Relaxed structures from a DFT study of Bi on Si's site next to Zn on Si's site in Si (Fd-3m)

They can include metastable forms, forms that only their symmetry keeps from distorting, and reference structures, such as a clean host or a free molecule. Many lattices were held, and may come from another functional. Learned potentials proposed many of the starting structures, and made any amorphous part.

A supercell with the defect (1 Bi, 214 Si and 1 Zn atoms, charge -1), relaxed in r2SCAN:
216
Lattice="16.3327 0 0 0 0 16.3327 0 -16.3327 0" pbc="T T T"
Si 0.681 -15.651 0.685
Si 6.124 -15.65 0.684
Si 11.561 -15.649 0.675
Si 3.405 -12.931 0.684
Si 8.844 -12.93 0.683
Si 14.29 -12.929 0.681
Si 0.681 -10.199 0.671
Si 6.125 -10.21 0.683
Si 11.569 -10.208 0.681
Si 3.406 -7.494 0.675
Si 8.847 -7.486 0.681
Si 14.29 -7.486 0.679
Si 0.68 -4.765 0.681
Si 6.126 -4.765 0.681
Si 11.569 -4.765 0.679
Si 3.404 -2.041 0.685
Si 8.856 -2.041 0.671
Si 14.29 -2.042 0.681
Si 10.206 -14.289 2.043
Si 15.651 -14.287 2.042
Si 7.482 -11.573 2.045
Si 12.93 -11.569 2.042
Si 2.042 -11.549 2.022
Si 15.65 -8.852 2.034
Si 4.766 -8.849 2.043
Si 10.207 -8.848 2.041
Si 2.045 -6.138 2.026
Si 7.486 -6.125 2.042
Si 12.931 -6.124 2.039
Si 4.768 -3.404 2.042
Si 10.203 -3.405 2.034
Si 15.658 -3.397 2.044
Si 2.044 -0.679 2.048
Si 7.506 -0.68 2.022
Si 12.917 -0.677 2.026
Si 4.756 -14.299 2.051
Si 3.398 -15.657 3.422
Si 8.843 -15.65 3.404
Si 14.273 -15.657 3.386
Si 0.687 -12.901 3.373
Si 6.12 -12.935 3.408
Si 11.568 -12.93 3.403
Si 3.405 -10.211 3.404
Si 8.844 -10.21 3.402
Si 14.29 -10.209 3.402
Si 0.683 -7.499 3.388
Si 6.125 -7.487 3.403
Si 11.569 -7.486 3.4
Si 3.397 -4.781 3.386
Si 8.846 -4.765 3.402
Si 14.291 -4.763 3.398
Si 0.683 -2.039 3.411
Si 6.154 -2.035 3.373
Si 11.556 -2.04 3.388
Si 2.009 -14.265 4.738
Si 15.653 -6.144 4.743
Si 2.065 -3.412 4.745
Si 12.911 -3.401 4.743
Si 4.79 -0.713 4.738
Si 15.643 -0.657 4.745
Si 7.476 -14.299 4.771
Si 12.931 -14.289 4.761
Si 4.756 -11.579 4.771
Si 10.206 -11.571 4.762
Si 15.651 -11.569 4.759
Si 2.042 -8.85 4.762
Si 7.484 -8.849 4.762
Si 12.928 -8.848 4.76
Si 4.766 -6.124 4.761
Si 10.207 -6.127 4.76
Si 7.486 -3.404 4.759
Si 10.205 -0.68 4.762
Si 6.106 -15.657 6.129
Si 11.569 -15.651 6.123
Si 0.641 -15.603 6.075
Si 3.398 -12.949 6.129
Si 8.844 -12.931 6.122
Si 14.274 -12.913 6.13
Si 0.681 -10.213 6.124
Si 6.124 -10.211 6.122
Si 11.561 -10.203 6.121
Si 3.404 -7.486 6.123
Si 8.852 -7.494 6.121
Si 14.29 -7.491 6.121
Si 0.687 -4.788 6.087
Si 6.141 -4.781 6.13
Si 11.564 -4.765 6.121
Si 3.452 -2.081 6.075
Si 8.842 -2.041 6.124
Si 14.267 -2.036 6.087
Zn 2.33 -0.392 7.197
Si 15.536 -3.519 7.389
Si 4.79 -14.265 7.518
Si 10.205 -14.29 7.485
Si 15.643 -14.273 7.462
Si 2.044 -11.575 7.484
Si 12.917 -11.554 7.482
Si 7.505 -11.549 7.485
Si 15.652 -8.85 7.483
Si 4.765 -8.85 7.485
Si 10.207 -8.848 7.483
Si 2.042 -6.124 7.486
Si 7.501 -6.138 7.482
Si 12.907 -6.147 7.482
Si 4.782 -3.412 7.462
Si 10.205 -3.402 7.483
Si 7.48 -0.679 7.484
Si 12.931 -0.681 7.486
Bi 0.8 -1.922 8.727
Si 8.842 -15.651 8.846
Si 14.267 -15.614 8.841
Si 0.683 -12.939 8.845
Si 6.154 -12.901 8.84
Si 11.555 -12.916 8.845
Si 3.404 -10.213 8.846
Si 8.856 -10.199 8.846
Si 14.29 -10.209 8.847
Si 0.684 -7.491 8.844
Si 6.139 -7.499 8.845
Si 11.557 -7.497 8.847
Si 3.441 -4.788 8.841
Si 8.846 -4.765 8.847
Si 6.116 -2.039 8.845
Si 11.563 -2.039 8.844
Si 3.452 -15.603 8.886
Si 14.254 -4.801 8.851
Si 2.066 -14.273 10.217
Si 7.486 -14.287 10.209
Si 12.911 -14.271 10.207
Si 4.768 -11.569 10.209
Si 10.203 -11.562 10.21
Si 15.657 -11.572 10.203
Si 2.045 -8.85 10.208
Si 7.493 -8.852 10.21
Si 12.93 -8.847 10.207
Si 4.784 -6.144 10.207
Si 10.208 -6.125 10.207
Si 15.655 -6.132 10.205
Si 7.483 -3.397 10.203
Si 12.923 -3.4 10.205
Si 4.782 -0.657 10.217
Si 10.205 -0.677 10.208
Si 2.138 -3.519 10.324
Si 15.536 -0.584 10.324
Si 6.141 -15.657 11.586
Si 0.687 -15.614 11.593
Si 11.564 -15.648 11.57
Si 3.398 -12.913 11.586
Si 8.846 -12.929 11.57
Si 14.291 -12.926 11.569
Si 0.68 -10.209 11.57
Si 6.126 -10.208 11.57
Si 11.569 -10.207 11.57
Si 3.406 -7.491 11.57
Si 8.848 -7.486 11.57
Si 14.291 -7.487 11.569
Si 0.677 -4.801 11.606
Si 6.129 -4.763 11.569
Si 11.568 -4.764 11.569
Si 3.44 -2.035 11.593
Si 8.846 -2.042 11.57
Si 14.254 -2.045 11.606
Si 4.766 -14.289 12.929
Si 10.207 -14.287 12.932
Si 15.654 -14.271 12.949
Si 2.045 -11.554 12.943
Si 7.486 -11.569 12.93
Si 12.931 -11.566 12.929
Si 4.768 -8.848 12.932
Si 10.209 -8.846 12.93
Si 15.653 -8.847 12.93
Si 7.489 -6.124 12.93
Si 12.932 -6.123 12.928
Si 4.784 -3.401 12.949
Si 10.208 -3.402 12.93
Si 15.655 -3.4 12.937
Si 2.042 -0.681 12.929
Si 7.501 -0.677 12.943
Si 2.045 -6.147 12.952
Si 12.908 -0.677 12.953
Si 3.404 -15.651 14.292
Si 8.852 -15.649 14.299
Si 14.29 -15.649 14.296
Si 0.683 -12.916 14.304
Si 6.125 -12.93 14.292
Si 11.569 -12.928 14.291
Si 3.406 -10.203 14.299
Si 8.847 -10.208 14.291
Si 14.29 -10.207 14.291
Si 0.681 -7.497 14.303
Si 6.127 -7.485 14.291
Si 11.57 -7.485 14.291
Si 3.406 -4.765 14.296
Si 8.848 -4.765 14.291
Si 14.291 -4.764 14.292
Si 0.684 -2.038 14.297
Si 6.139 -2.039 14.304
Si 11.558 -2.041 14.303
Si 2.042 -14.29 15.655
Si 7.484 -14.289 15.654
Si 12.928 -14.287 15.653
Si 4.766 -11.571 15.654
Si 10.207 -11.569 15.653
Si 15.65 -11.562 15.657
Si 2.044 -8.848 15.653
Si 7.486 -8.848 15.653
Si 12.93 -8.846 15.651
Si 4.768 -6.127 15.653
Si 10.209 -6.125 15.651
Si 15.653 -6.124 15.652
Si 2.045 -3.402 15.655
Si 7.493 -3.404 15.657
Si 12.93 -3.402 15.652
Si 4.765 -0.68 15.655
Si 10.207 -0.678 15.653
Si 15.653 -0.677 15.655
